Relaxed structures: GeO

In GeO, a fraction x of the Ge atoms was replaced by Sn. Every composition used one cell of 8 atoms with 4 of these sites, and the atoms and the lattice relaxed.

GeO (Pca21), relaxed in LDA (GPAW):
{"group": "Pca2_1", "cell": {"a": 4.939, "b": 5.08, "c": 4.667}, "sites": [["Ge", "4a", 0.0286, 0.2304, 0.9916], ["O", "4a", 0.1195, 0.1072, 0.3688]]}

GeO (Pca21), relaxed in BEEF-vdW (VASP):
{"group": "Pca2_1", "cell": {"a": 5.376, "b": 5.924, "c": 4.936}, "sites": [["Ge", "4a", 0.0502, 0.1944, 0.9981], ["O", "4a", 0.1246, 0.0784, 0.3623]]}

SnGe3O4 (P1), relaxed in rVV10 (our DFT code):
8
Lattice="5.2638 -0.1868 0.0403 -0.1892 5.3981 -0.0205 0.0388 -0.0183 4.9427" pbc="T T T"
O 3.121 4.767 1.761
O 0.687 0.51 1.928
Ge 4.849 4.021 2.437
Ge 2.494 1.044 2.48
O 4.417 4.573 4.249
O 2.122 0.429 4.295
Sn 0.184 1.299 4.914
Ge 2.637 4.103 4.912

SnGeO2 (Pc), relaxed in rVV10 (our DFT code):
{"group": "Pc", "cell": {"a": 5.027, "b": 5.524, "c": 5.306, "beta": 91.54}, "sites": [["Ge", "2a", 0.5063, 0.211, 0.4624], ["O", "2a", 0.1442, 0.1135, 0.3878], ["O", "2a", 0.6238, 0.0921, 0.1321], ["Sn", "2a", 0.005, 0.2386, 0.0176]]}

SnGeO2 (Pc), relaxed in LDA (GPAW):
{"group": "Pc", "cell": {"a": 4.808, "b": 5.282, "c": 5.054, "beta": 91.44}, "sites": [["Ge", "2a", 0.5084, 0.2176, 0.4712], ["O", "2a", 0.1401, 0.1146, 0.388], ["O", "2a", 0.6223, 0.1008, 0.1297], ["Sn", "2a", 0.0084, 0.2498, 0.0111]]}

SnGeO2 (Pc), relaxed in BEEF-vdW (VASP):
{"group": "Pc", "cell": {"a": 5.105, "b": 5.899, "c": 5.47, "beta": 91.51}, "sites": [["Ge", "2a", 0.5029, 0.1944, 0.4518], ["O", "2a", 0.1483, 0.0965, 0.383], ["O", "2a", 0.627, 0.0752, 0.1351], ["Sn", "2a", 0.001, 0.2201, 0.0301]]}

Sn3GeO4 (P1), relaxed in rVV10 (our DFT code):
8
Lattice="5.4 -0.1132 -0.0335 -0.1129 5.5965 -0.0242 -0.0306 -0.0228 5.1011" pbc="T T T"
O 3.21 4.907 1.725
O 0.624 0.608 1.934
Sn 5.127 4.143 2.437
Sn 2.608 1.215 2.516
O 4.503 4.873 4.375
O 2.053 0.446 4.466
Ge 2.733 4.34 5.018
Sn 0.123 1.277 5.057

SnO (Pca21), relaxed in BEEF-vdW (VASP):
{"group": "Pca2_1", "cell": {"a": 5.645, "b": 5.968, "c": 5.306}, "sites": [["O", "4a", 0.1293, 0.0903, 0.3633], ["Sn", "4a", 0.0331, 0.215, 0.9971]]}
